Relaxed crystal structures

RuPdB2 (P-6m2), relaxed in PBE:
{"group": "P-6m2", "cell": {"a": 3.383, "c": 4.285}, "sites": [["Ru", "1c", "1/3", "2/3", 0], ["Pd", "1f", "2/3", "1/3", 0.5], ["B", "2g", 0, 0, 0.2131]]}

Ru2PdBe2 (I4/mmm), relaxed in r2SCAN:
{"group": "I4/mmm", "cell": {"a": 2.778, "c": 14.794}, "sites": [["Pd", "2a", 0, 0, 0], ["Be", "4e", 0, 0, 0.4042], ["Ru", "4e", 0, 0, 0.1929]]}

Ru2Pd2Be3 (I4/mmm), relaxed in r2SCAN:
{"group": "I4/mmm", "cell": {"a": 2.784, "c": 20.451}, "sites": [["Be", "2a", 0, 0, 0], ["Pd", "4e", 0, 0, 0.4317], ["Be", "4e", 0, 0, 0.1391], ["Ru", "4e", 0, 0, 0.2914]]}

MoRu2Pd2Be3 (P4/mmm), relaxed in r2SCAN:
{"group": "P4/mmm", "cell": {"a": 2.837, "c": 11.862}, "sites": [["Be", "1a", 0, 0, 0], ["Pd", "2h", 0.5, 0.5, 0.1171], ["Be", "2g", 0, 0, 0.2435], ["Ru", "2h", 0.5, 0.5, 0.3529], ["Mo", "1b", 0, 0, 0.5]]}

Os2Pd2Be3 (I4/mmm), relaxed in r2SCAN:
{"group": "I4/mmm", "cell": {"a": 2.794, "c": 20.559}, "sites": [["Be", "2a", 0, 0, 0], ["Pd", "4e", 0, 0, 0.4325], ["Be", "4e", 0, 0, 0.1371], ["Os", "4e", 0, 0, 0.2919]]}
